Relaxed structures from a DFT study of anatase TiO2 with 1 Ga for Ti and 1 Ta for Ti in 8 formula units; lowest arrangement found, stress-free

They can include metastable forms, forms that only their symmetry keeps from distorting, and reference structures, such as a clean host or a free molecule. Many lattices were held, and may come from another functional. Learned potentials proposed many of the starting structures, and made any amorphous part.

A crystal, started in the anatase structure (GaTaTi6O16), loosely relaxed in PBEsol with the lattice free:
{"group": "Cm", "cell": {"a": 7.573, "b": 7.546, "c": 9.699, "beta": 90.06}, "sites": [["Ga", "2a", 0.4966, 0.5, 0.4947], ["O", "2a", 0.0009, 0.5, 0.7073], ["O", "2a", 0.0016, 0.5, 0.2916], ["O", "2a", 0.246, 0.5, 0.5469], ["O", "2a", 0.2481, 0, 0.9585], ["O", "2a", 0.2503, 0.5, 0.9583], ["O", "2a", 0.2519, 0, 0.544], ["O", "2a", 0.4974, 0.5, 0.7072], ["O", "2a", 0.4992, 0.5, 0.2873], ["O", "4b", 0.2494, 0.2524, 0.7958], ["O", "4b", 0.2497, 0.2501, 0.206], ["O", "4b", 0.4986, 0.2484, 0.4523], ["O", "4b", 0.4994, 0.2491, 0.0432], ["Ta", "2a", 0.2487, 0, 0.7489], ["Ti", "2a", 0.003, 0.5, 0.4927], ["Ti", "2a", 0.2495, 0.5, 0.747], ["Ti", "4b", 0.2493, 0.2542, 0.0076], ["Ti", "4b", 0.4997, 0.2524, 0.2518]]}

A crystal, started in the anatase structure (GaTaTi6O16), relaxed in PBEsol with the lattice free:
{"group": "P-42m", "cell": {"a": 5.337, "c": 9.717}, "sites": [["Ga", "1c", 0, 0, 0.5], ["O", "2g", 0, 0, 0.2879], ["O", "2h", 0.5, 0.5, 0.2916], ["O", "4m", 0, 0.5, 0.2035], ["O", "4n", 0.2492, 0.2492, 0.5486], ["O", "4n", 0.2495, 0.2495, 0.9583], ["Ta", "1b", 0.5, 0.5, 0.5], ["Ti", "2e", 0, 0.5, 0], ["Ti", "4n", 0.2446, 0.2446, 0.755]]}

A crystal, started in the anatase structure (GaTaTi6O16), relaxed in r2SCAN+rVV10 with the lattice free:
{"group": "P-42m", "cell": {"a": 5.343, "c": 9.669}, "sites": [["Ga", "1c", 0, 0, 0.5], ["O", "2g", 0, 0, 0.288], ["O", "2h", 0.5, 0.5, 0.291], ["O", "4m", 0, 0.5, 0.2046], ["O", "4n", 0.249, 0.249, 0.547], ["O", "4n", 0.2494, 0.2494, 0.9587], ["Ta", "1b", 0.5, 0.5, 0.5], ["Ti", "2e", 0, 0.5, 0], ["Ti", "4n", 0.2443, 0.2443, 0.7544]]}

A crystal, started in the anatase structure (GaTaTi6O16), relaxed in LDA with the lattice free:
{"group": "P-42m", "cell": {"a": 5.296, "c": 9.635}, "sites": [["Ga", "1c", 0, 0, 0.5], ["O", "2g", 0, 0, 0.2875], ["O", "2h", 0.5, 0.5, 0.2911], ["O", "4m", 0, 0.5, 0.2038], ["O", "4n", 0.2485, 0.2485, 0.5484], ["O", "4n", 0.2495, 0.2495, 0.9587], ["Ta", "1b", 0.5, 0.5, 0.5], ["Ti", "2e", 0, 0.5, 0], ["Ti", "4n", 0.2446, 0.2446, 0.7552]]}
